Relaxed structures: amorphous Sc0.8In0.2O1.5 on 4H-SiC

The learned potential PET-MAD made the insulator by melting and quenching. DFT then relaxed each cell, the stacks only partly.

A periodic stack with two interfaces, and hydrogen caps where the channel is cut (C120H24In8O72Sc32Si120), relaxed in r2SCAN:
376
Lattice="9.2284 5.328 0 -9.2284 5.328 0 0 0 43.5265" pbc="T T T"
Si -4.615 2.664 0.041
Si -1.535 2.659 0.024
Si 1.529 2.674 0.005
Si 0.013 5.341 0.009
Si 1.539 7.988 -0.001
C 0.002 1.772 0.623
C 3.074 1.788 0.614
C -4.614 4.448 0.624
C -1.526 4.439 0.61
C 1.545 4.448 0.634
C 4.621 4.441 0.599
C 7.692 4.447 0.625
C -3.066 7.11 0.601
C 0.001 7.111 0.625
C 3.076 7.096 0.617
C 6.154 7.097 0.618
C 1.529 9.767 0.604
Si 0.002 1.773 2.513
Si 3.076 1.778 2.507
Si -4.614 4.442 2.51
Si -1.535 4.44 2.508
Si 1.541 4.442 2.515
Si 4.616 4.44 2.503
Si 7.69 4.441 2.51
Si -3.074 7.105 2.501
Si -0.001 7.105 2.512
Si 3.073 7.101 2.513
Si 6.154 7.1 2.516
Si 1.535 9.767 2.504
C -1.538 0.888 3.142
C 1.538 0.888 3.142
C -6.152 3.552 3.142
C -3.076 3.552 3.142
C 0 3.552 3.142
C 3.076 3.552 3.142
C 6.152 3.552 3.142
C -4.614 6.216 3.142
C -1.538 6.216 3.142
C 1.538 6.216 3.142
C 4.614 6.216 3.142
C 0 8.88 3.142
Si -1.538 0.888 5.036
Si 1.538 0.888 5.036
Si -6.152 3.552 5.036
Si -3.076 3.552 5.036
Si 0 3.552 5.036
Si 3.076 3.552 5.036
Si 6.152 3.552 5.036
Si -4.614 6.216 5.036
Si -1.538 6.216 5.036
Si 1.538 6.216 5.036
Si 4.614 6.216 5.036
Si 0 8.88 5.036
C -3.076 1.776 5.666
C 0 1.776 5.666
C 3.076 1.776 5.666
C -7.69 4.44 5.666
C -4.614 4.44 5.666
C -1.538 4.44 5.666
C 1.538 4.44 5.666
C 4.614 4.44 5.666
C 7.69 4.44 5.666
C -3.076 7.104 5.666
C 0 7.104 5.666
C 3.076 7.104 5.666
Si -3.076 1.776 7.554
Si 0 1.776 7.554
Si 3.076 1.776 7.554
Si -7.69 4.44 7.554
Si -4.614 4.44 7.554
Si -1.538 4.44 7.554
Si 1.538 4.44 7.554
Si 4.614 4.44 7.554
Si 7.69 4.44 7.554
Si -3.076 7.104 7.554
Si 0 7.104 7.554
Si 3.076 7.104 7.554
C 0 0 8.178
C -4.614 2.664 8.178
C -1.538 2.664 8.178
C 1.538 2.664 8.178
C 4.614 2.664 8.178
C -6.152 5.328 8.178
C -3.076 5.328 8.178
C 0 5.328 8.178
C 3.076 5.328 8.178
C 6.152 5.328 8.178
C -1.538 7.992 8.178
C 1.538 7.992 8.178
Si 0 0 10.071
Si -4.614 2.664 10.071
Si -1.538 2.664 10.071
Si 1.538 2.664 10.071
Si 4.614 2.664 10.071
Si -6.152 5.328 10.071
Si -3.076 5.328 10.071
Si 0 5.328 10.071
Si 3.076 5.328 10.071
Si 6.152 5.328 10.071
Si -1.538 7.992 10.071
Si 1.538 7.992 10.071
C -3.076 1.776 10.702
C 0 1.776 10.702
C 3.076 1.776 10.702
C -7.69 4.44 10.702
C -4.614 4.44 10.702
C -1.538 4.44 10.702
C 1.538 4.44 10.702
C 4.614 4.44 10.702
C 7.69 4.44 10.702
C -3.076 7.104 10.702
C 0 7.104 10.702
C 3.076 7.104 10.702
H -3.076 1.776 11.772
H 0 1.776 11.772
H 3.076 1.776 11.772
H -7.69 4.44 11.772
H -4.614 4.44 11.772
H -1.538 4.44 11.772
H 1.538 4.44 11.772
H 4.614 4.44 11.772
H 7.69 4.44 11.772
H -3.076 7.104 11.772
H 0 7.104 11.772
H 3.076 7.104 11.772
H -3.076 1.776 15.632
H 0 1.776 15.632
H 3.076 1.776 15.632
H -7.69 4.44 15.632
H -4.614 4.44 15.632
H -1.538 4.44 15.632
H 1.538 4.44 15.632
H 4.614 4.44 15.632
H 7.69 4.44 15.632
H -3.076 7.104 15.632
H 0 7.104 15.632
H 3.076 7.104 15.632
C -3.076 1.776 16.702
C 0 1.776 16.702
C 3.076 1.776 16.702
C -7.69 4.44 16.702
C -4.614 4.44 16.702
C -1.538 4.44 16.702
C 1.538 4.44 16.702
C 4.614 4.44 16.702
C 7.69 4.44 16.702
C -3.076 7.104 16.702
C 0 7.104 16.702
C 3.076 7.104 16.702
Si 0 0 17.333
Si -4.614 2.664 17.333
Si -1.538 2.664 17.333
Si 1.538 2.664 17.333
Si 4.614 2.664 17.333
Si -6.152 5.328 17.333
Si -3.076 5.328 17.333
Si 0 5.328 17.333
Si 3.076 5.328 17.333
Si 6.152 5.328 17.333
Si -1.538 7.992 17.333
Si 1.538 7.992 17.333
C 0 0 19.227
C -4.614 2.664 19.227
C -1.538 2.664 19.227
C 1.538 2.664 19.227
C 4.614 2.664 19.227
C -6.152 5.328 19.227
C -3.076 5.328 19.227
C 0 5.328 19.227
C 3.076 5.328 19.227
C 6.152 5.328 19.227
C -1.538 7.992 19.227
C 1.538 7.992 19.227
Si -3.076 1.776 19.85
Si 0 1.776 19.85
Si 3.076 1.776 19.85
Si -7.69 4.44 19.85
Si -4.614 4.44 19.85
Si -1.538 4.44 19.85
Si 1.538 4.44 19.85
Si 4.614 4.44 19.85
Si 7.69 4.44 19.85
Si -3.076 7.104 19.85
Si 0 7.104 19.85
Si 3.076 7.104 19.85
C -3.076 1.776 21.738
C 0 1.776 21.738
C 3.076 1.776 21.738
C -7.69 4.44 21.738
C -4.614 4.44 21.738
C -1.538 4.44 21.738
C 1.538 4.44 21.738
C 4.614 4.44 21.738
C 7.69 4.44 21.738
C -3.076 7.104 21.738
C 0 7.104 21.738
C 3.076 7.104 21.738
Si -1.538 0.888 22.369
Si 1.538 0.888 22.369
Si -6.152 3.552 22.369
Si -3.076 3.552 22.369
Si 0 3.552 22.369
Si 3.076 3.552 22.369
Si 6.152 3.552 22.369
Si -4.614 6.216 22.369
Si -1.538 6.216 22.369
Si 1.538 6.216 22.369
Si 4.614 6.216 22.369
Si 0 8.88 22.369
C -1.538 0.888 24.262
C 1.538 0.888 24.262
C -6.152 3.552 24.262
C -3.076 3.552 24.262
C 0 3.552 24.262
C 3.076 3.552 24.262
C 6.152 3.552 24.262
C -4.614 6.216 24.262
C -1.538 6.216 24.262
C 1.538 6.216 24.262
C 4.614 6.216 24.262
C 0 8.88 24.262
Si -0.005 1.777 24.884
Si 3.073 1.778 24.904
Si -4.615 4.436 24.906
Si -1.536 4.446 24.883
Si 1.542 4.437 24.899
Si 4.613 4.433 24.893
Si -3.078 7.104 24.897
Si 0.007 7.101 24.885
Si 3.075 7.104 24.903
Si 6.149 7.1 24.9
Si -1.536 9.763 24.878
Si 1.535 9.764 24.901
C -1.53 9.744 26.748
C -0.029 1.78 26.757
C 3.06 1.776 26.814
C -4.617 4.429 26.825
C 1.552 4.428 26.798
C 4.617 4.419 26.782
C -1.534 4.46 26.762
C -3.08 7.102 26.792
C 0.023 7.09 26.761
C 3.074 7.104 26.809
C 6.144 7.087 26.804
C 1.524 9.764 26.81
Si -1.555 2.694 27.388
Si 1.489 2.651 27.422
Si -6.174 5.327 27.417
Si -3.06 5.332 27.407
Si 0.017 5.322 27.388
Si 3.1 5.315 27.415
Si 6.173 5.282 27.377
Si 9.195 5.338 27.379
Si -4.617 7.978 27.434
Si -1.506 7.966 27.381
Si 1.527 7.986 27.434
Si 4.615 7.967 27.44
O -0.093 0.067 29.02
O -1.567 2.828 29.004
O 6.214 5.151 29.009
O 0.09 5.338 29.038
O -1.388 7.893 28.993
O 1.346 2.57 29.06
O -6.166 5.337 29.076
O -3.049 5.288 29.066
O 3.155 5.389 29.064
O -4.616 7.929 29.106
O 1.493 7.97 29.11
O 4.624 7.982 29.132
Sc -4.583 4.487 30.125
Sc 1.648 6.207 30.186
Sc -0.511 1.764 30.262
In 2.908 1.966 30.278
In 4.983 6.184 30.318
In -2.827 8.512 30.258
Sc 0.739 9.524 30.44
Sc -1.373 5.114 30.497
O 1.09 0.835 31.331
O -0.514 3.406 31.535
O -5.259 5.885 31.547
O 0.195 6.143 31.547
O 6.96 6.629 31.474
O -3.127 4.208 31.559
O 5.38 4.469 31.553
O -2.435 6.78 31.561
O -0.933 9.135 31.563
O 3.265 6.335 31.686
O 2.692 3.347 31.846
O 2.202 9.034 31.753
Sc -2.155 2.865 32.776
Sc -0.823 7.389 32.804
Sc 7.003 4.914 32.884
Sc -6.878 5.51 32.862
Sc -3.68 5.761 32.861
Sc 1.02 3.244 32.954
Sc 3.819 4.644 33.002
Sc 2.581 7.654 33.175
O 5.457 4.035 34.029
O 1.253 1.522 34.076
O 0.875 7.114 34.096
O -0.654 3.494 34.158
O -3.551 3.895 34.206
O -5.261 6.235 34.21
O -2.212 6.484 34.21
O 7.087 6.54 34.172
O -1.14 9 34.206
O -6.858 4.043 34.392
O 2.322 4.067 34.376
O 3.739 6.502 34.473
Sc -2.822 8.156 35.271
Sc -0.419 1.735 35.404
Sc 2.801 2.226 35.425
In -1.782 4.721 35.421
Sc -5.172 4.517 35.453
Sc 5.536 6.922 35.535
Sc 0.522 8.817 35.487
Sc 1.821 5.946 35.629
O -1.934 2.65 36.49
O -0.085 5.41 36.546
O -4.613 7.921 36.51
O -0.029 10.636 36.516
O 1.739 7.747 36.638
O 1.142 2.398 36.679
O 5.931 5.269 36.74
O -4.654 2.929 36.77
O -6.17 5.596 36.844
O -1.383 8.196 36.809
O -3.071 5.388 36.941
O 2.468 4.812 37.114
Sc 7.658 4.682 37.591
In 4.32 4.312 37.67
Sc 0.692 4.009 37.824
Sc -2.954 3.418 38.138
Sc -4.562 6.335 38.059
Sc 2.897 8.504 38.144
Sc 1.476 0.898 38.22
Sc -1.322 6.492 38.186
O -1.217 4.444 38.874
O -4.616 4.43 39.029
O 1.505 9.723 39.034
O 3.08 1.921 39.053
O -3.017 7.219 39.095
O -0.005 1.856 39.339
O -2.967 1.835 39.439
O 0.069 7.125 39.451
O 3.074 7.052 39.461
O 7.676 4.466 39.578
O 4.629 4.338 39.683
O 1.52 4.382 39.664
Sc -1.434 0.99 40.541
Sc 2.996 3.201 40.608
Sc 1.521 6.258 40.557
In 4.675 6.328 40.589
Sc -3.004 8.543 40.6
In 0.243 8.979 40.563
In -0.253 3.69 40.672
Sc -4.647 4.51 41.026
O 3.076 5.311 41.84
O 6.196 5.327 41.832
O -1.522 2.577 41.895
O -4.616 2.682 41.913
O 4.62 2.706 41.856
O 1.495 2.751 41.893
O -6.154 5.345 41.894
O -3.087 5.293 41.879
O 9.151 5.333 41.856
O 0.085 5.362 41.894
O 1.523 7.907 41.878
O -1.503 8.1 41.871
Si -0.004 0.002 43.506
Si -6.171 5.343 43.518
Si -3.058 5.333 43.504
Si 3.076 5.32 43.513
Si 6.165 5.323 43.51
Si -4.61 7.985 43.515
Si -1.523 8.005 43.512

A periodic stack with two interfaces, and hydrogen caps where the channel is cut (C120H24In8O72Sc32Si120), relaxed in r2SCAN:
376
Lattice="9.2284 5.328 0 -9.2284 5.328 0 0 0 43.8755" pbc="T T T"
Si -4.622 2.721 0.058
Si 3.057 5.334 0.062
Si 6.157 5.328 0.064
C -3.069 1.804 0.597
C -0.006 1.798 0.594
C 3.061 1.81 0.602
C 7.695 4.443 0.614
C -7.71 4.465 0.602
C -4.618 4.484 0.63
C -1.539 4.471 0.58
C 1.515 4.46 0.61
C 4.606 4.454 0.638
C -3.073 7.119 0.595
C -0.006 7.122 0.594
C 3.077 7.125 0.628
Si -3.071 1.782 2.508
Si 0.001 1.778 2.494
Si 3.071 1.782 2.495
Si -7.697 4.445 2.496
Si -1.537 4.447 2.491
Si 1.53 4.441 2.508
Si 4.612 4.438 2.522
Si -4.613 4.45 2.516
Si -3.073 7.103 2.497
Si -0.004 7.105 2.494
Si 3.075 7.108 2.518
Si -1.533 9.764 2.511
C -1.538 0.888 3.142
C 1.538 0.888 3.142
C -6.152 3.552 3.142
C -3.076 3.552 3.142
C 0 3.552 3.142
C 3.076 3.552 3.142
C 6.152 3.552 3.142
C -4.614 6.216 3.142
C -1.538 6.216 3.142
C 1.538 6.216 3.142
C 4.614 6.216 3.142
C 0 8.88 3.142
Si -1.538 0.888 5.036
Si 1.538 0.888 5.036
Si -6.152 3.552 5.036
Si -3.076 3.552 5.036
Si 0 3.552 5.036
Si 3.076 3.552 5.036
Si 6.152 3.552 5.036
Si -4.614 6.216 5.036
Si -1.538 6.216 5.036
Si 1.538 6.216 5.036
Si 4.614 6.216 5.036
Si 0 8.88 5.036
C -3.076 1.776 5.666
C 0 1.776 5.666
C 3.076 1.776 5.666
C -7.69 4.44 5.666
C -4.614 4.44 5.666
C -1.538 4.44 5.666
C 1.538 4.44 5.666
C 4.614 4.44 5.666
C 7.69 4.44 5.666
C -3.076 7.104 5.666
C 0 7.104 5.666
C 3.076 7.104 5.666
Si -3.076 1.776 7.554
Si 0 1.776 7.554
Si 3.076 1.776 7.554
Si -7.69 4.44 7.554
Si -4.614 4.44 7.554
Si -1.538 4.44 7.554
Si 1.538 4.44 7.554
Si 4.614 4.44 7.554
Si 7.69 4.44 7.554
Si -3.076 7.104 7.554
Si 0 7.104 7.554
Si 3.076 7.104 7.554
C 0 0 8.178
C -4.614 2.664 8.178
C -1.538 2.664 8.178
C 1.538 2.664 8.178
C 4.614 2.664 8.178
C -6.152 5.328 8.178
C -3.076 5.328 8.178
C 0 5.328 8.178
C 3.076 5.328 8.178
C 6.152 5.328 8.178
C -1.538 7.992 8.178
C 1.538 7.992 8.178
Si 0 0 10.071
Si -4.614 2.664 10.071
Si -1.538 2.664 10.071
Si 1.538 2.664 10.071
Si 4.614 2.664 10.071
Si -6.152 5.328 10.071
Si -3.076 5.328 10.071
Si 0 5.328 10.071
Si 3.076 5.328 10.071
Si 6.152 5.328 10.071
Si -1.538 7.992 10.071
Si 1.538 7.992 10.071
C -3.076 1.776 10.702
C 0 1.776 10.702
C 3.076 1.776 10.702
C -7.69 4.44 10.702
C -4.614 4.44 10.702
C -1.538 4.44 10.702
C 1.538 4.44 10.702
C 4.614 4.44 10.702
C 7.69 4.44 10.702
C -3.076 7.104 10.702
C 0 7.104 10.702
C 3.076 7.104 10.702
H -3.076 1.776 11.772
H 0 1.776 11.772
H 3.076 1.776 11.772
H -7.69 4.44 11.772
H -4.614 4.44 11.772
H -1.538 4.44 11.772
H 1.538 4.44 11.772
H 4.614 4.44 11.772
H 7.69 4.44 11.772
H -3.076 7.104 11.772
H 0 7.104 11.772
H 3.076 7.104 11.772
H -3.076 1.776 15.632
H 0 1.776 15.632
H 3.076 1.776 15.632
H -7.69 4.44 15.632
H -4.614 4.44 15.632
H -1.538 4.44 15.632
H 1.538 4.44 15.632
H 4.614 4.44 15.632
H 7.69 4.44 15.632
H -3.076 7.104 15.632
H 0 7.104 15.632
H 3.076 7.104 15.632
C -3.076 1.776 16.702
C 0 1.776 16.702
C 3.076 1.776 16.702
C -7.69 4.44 16.702
C -4.614 4.44 16.702
C -1.538 4.44 16.702
C 1.538 4.44 16.702
C 4.614 4.44 16.702
C 7.69 4.44 16.702
C -3.076 7.104 16.702
C 0 7.104 16.702
C 3.076 7.104 16.702
Si 0 0 17.333
Si -4.614 2.664 17.333
Si -1.538 2.664 17.333
Si 1.538 2.664 17.333
Si 4.614 2.664 17.333
Si -6.152 5.328 17.333
Si -3.076 5.328 17.333
Si 0 5.328 17.333
Si 3.076 5.328 17.333
Si 6.152 5.328 17.333
Si -1.538 7.992 17.333
Si 1.538 7.992 17.333
C 0 0 19.227
C -4.614 2.664 19.227
C -1.538 2.664 19.227
C 1.538 2.664 19.227
C 4.614 2.664 19.227
C -6.152 5.328 19.227
C -3.076 5.328 19.227
C 0 5.328 19.227
C 3.076 5.328 19.227
C 6.152 5.328 19.227
C -1.538 7.992 19.227
C 1.538 7.992 19.227
Si -3.076 1.776 19.85
Si 0 1.776 19.85
Si 3.076 1.776 19.85
Si -7.69 4.44 19.85
Si -4.614 4.44 19.85
Si -1.538 4.44 19.85
Si 1.538 4.44 19.85
Si 4.614 4.44 19.85
Si 7.69 4.44 19.85
Si -3.076 7.104 19.85
Si 0 7.104 19.85
Si 3.076 7.104 19.85
C -3.076 1.776 21.738
C 0 1.776 21.738
C 3.076 1.776 21.738
C -7.69 4.44 21.738
C -4.614 4.44 21.738
C -1.538 4.44 21.738
C 1.538 4.44 21.738
C 4.614 4.44 21.738
C 7.69 4.44 21.738
C -3.076 7.104 21.738
C 0 7.104 21.738
C 3.076 7.104 21.738
Si -1.538 0.888 22.369
Si 1.538 0.888 22.369
Si -6.152 3.552 22.369
Si -3.076 3.552 22.369
Si 0 3.552 22.369
Si 3.076 3.552 22.369
Si 6.152 3.552 22.369
Si -4.614 6.216 22.369
Si -1.538 6.216 22.369
Si 1.538 6.216 22.369
Si 4.614 6.216 22.369
Si 0 8.88 22.369
C -1.538 0.888 24.262
C 1.538 0.888 24.262
C -6.152 3.552 24.262
C -3.076 3.552 24.262
C 0 3.552 24.262
C 3.076 3.552 24.262
C 6.152 3.552 24.262
C -4.614 6.216 24.262
C -1.538 6.216 24.262
C 1.538 6.216 24.262
C 4.614 6.216 24.262
C 0 8.88 24.262
Si 0.002 1.769 24.898
Si -4.613 4.434 24.907
Si -1.538 4.434 24.892
Si 1.541 4.44 24.896
Si 4.617 4.436 24.904
Si -6.154 7.099 24.898
Si -3.073 7.1 24.904
Si -0.001 7.097 24.885
Si 3.081 7.098 24.9
Si 6.152 7.099 24.896
Si -1.542 9.763 24.904
Si 1.536 9.761 24.897
C 0.006 1.75 26.811
C -4.612 4.413 26.811
C -1.536 4.409 26.791
C 1.544 4.428 26.801
C 4.626 4.414 26.807
C -6.154 7.079 26.779
C -3.061 7.081 26.809
C 0.002 7.073 26.764
C 3.091 7.072 26.811
C 6.152 7.079 26.786
C -1.544 9.748 26.808
C 1.534 9.731 26.791
Si -1.546 2.626 27.393
Si 1.553 2.641 27.412
Si -6.16 5.302 27.433
Si -3.076 5.303 27.41
Si -0.007 5.307 27.4
Si 3.099 5.291 27.417
Si -4.611 7.949 27.428
Si 1.54 7.945 27.387
Si -1.515 7.968 27.425
Si 4.623 7.96 27.45
Si 0.005 10.619 27.41
Si 6.151 5.31 27.455
O -6.238 5.267 29.023
O 1.483 7.811 29.032
O -4.657 7.925 29.039
O -1.555 2.601 29.077
O 1.53 2.749 29.063
O -2.992 5.249 29.07
O -0.037 5.288 29.083
O 3.117 5.252 29.115
O 6.15 5.407 29.105
O -1.374 7.921 29.071
O 4.699 7.886 29.1
O -0.06 10.563 29.073
Sc -0.022 3.424 30.238
Sc 3.252 3.274 30.284
Sc -3.23 3.549 30.281
Sc 1.604 6.156 30.273
Sc -1.797 6.393 30.32
Sc 0.277 8.924 30.29
Sc 7.716 5.945 30.364
Sc 4.629 6.036 30.573
In -6.085 5.262 31.001
O 1.367 4.333 31.389
O -1.564 4.51 31.413
O 6.23 7.058 31.389
O 4.491 4.285 31.532
O 3.016 6.815 31.471
O 0.038 6.993 31.513
O -1.21 9.648 31.491
O -0.233 1.847 31.552
O 1.685 9.338 31.637
O 3.033 1.859 31.699
O -4.349 4.437 31.663
O -2.768 7.066 31.943
Sc 0.14 5.175 32.901
Sc -1.286 8.222 32.919
Sc 1.432 2.164 32.965
Sc -3.16 5.344 33.014
Sc 2.147 7.871 33.015
In -1.795 2.152 33.108
Sc 4.674 3.205 33.254
O -0.096 3.395 33.861
O 2.819 3.047 34.132
O -7.528 5.973 34.141
O 1.542 5.955 34.099
O -2.896 3.544 34.222
O -1.391 5.857 34.166
O 0.342 8.541 34.158
O -2.671 8.465 34.326
O -4.317 6.335 34.361
O 4.58 4.869 34.536
O 7.737 6.073 34.559
O 3.161 8.273 34.59
In 0.263 10.45 35.347
Sc 2.835 4.679 35.385
Sc -1.194 4.196 35.53
Sc -4.564 3.709 35.565
In 6.38 4.851 35.617
Sc -6.205 6.685 35.6
Sc -2.731 6.772 35.711
In 1.021 7.299 35.746
O -2.773 4.832 36.575
O -5.387 5.213 36.666
O -1.078 9.646 36.707
O 1.319 0.946 36.846
O 3.138 3.095 36.784
O -0.729 6.642 36.828
O 0.122 3.835 37.017
O 2.13 5.899 36.965
O -3.37 7.816 37.224
O -4.443 2.709 37.326
O 1.561 8.484 37.339
O 5.518 5.335 37.412
Sc 1.494 2.653 38.076
Sc -4.174 4.725 38.224
In -1.493 8.213 38.2
Sc 4.595 3.775 38.289
Sc 0.176 5.444 38.3
Sc 2.953 7.295 38.323
In -7.797 4.777 38.559
Sc 6.086 6.958 38.613
O 2.847 3.674 39.348
O -5.996 3.836 39.349
O 1.267 1.218 39.524
O 4.415 6.289 39.46
O -3.084 3.551 39.629
O -1.315 6.236 39.712
O 1.49 6.263 39.682
O -3.025 8.837 39.737
O -0.16 8.941 39.707
O 0.093 3.733 39.81
O -4.362 6.011 39.773
O -1.663 0.96 39.879
Sc -1.655 4.405 40.807
Sc 0.021 1.775 40.94
Sc 1.807 4.383 40.859
Sc 7.596 4.587 40.898
Sc -5.014 4.478 41.002
Sc -3.321 7.2 40.954
Sc 0.225 7.262 40.967
In 4.62 6.283 41.414
O -3.091 5.342 42.15
O 0.011 5.406 42.133
O -1.537 8.022 42.144
O -0.168 0.106 42.185
O -1.452 2.818 42.168
O 1.432 2.783 42.18
O -4.546 8.008 42.23
O 1.525 7.975 42.232
O -4.619 2.805 42.27
O -6.165 5.346 42.252
O 3.036 5.298 42.272
O 6.176 5.293 42.282
Si -0.015 0.027 43.834
Si -1.526 2.705 43.815
Si 1.528 2.691 43.827
Si 4.606 2.68 43.839
Si -3.083 5.349 43.842
Si -0.001 5.361 43.808
Si -1.54 8.005 43.834
Si 1.539 8.02 43.844
Si -6.178 5.364 43.859
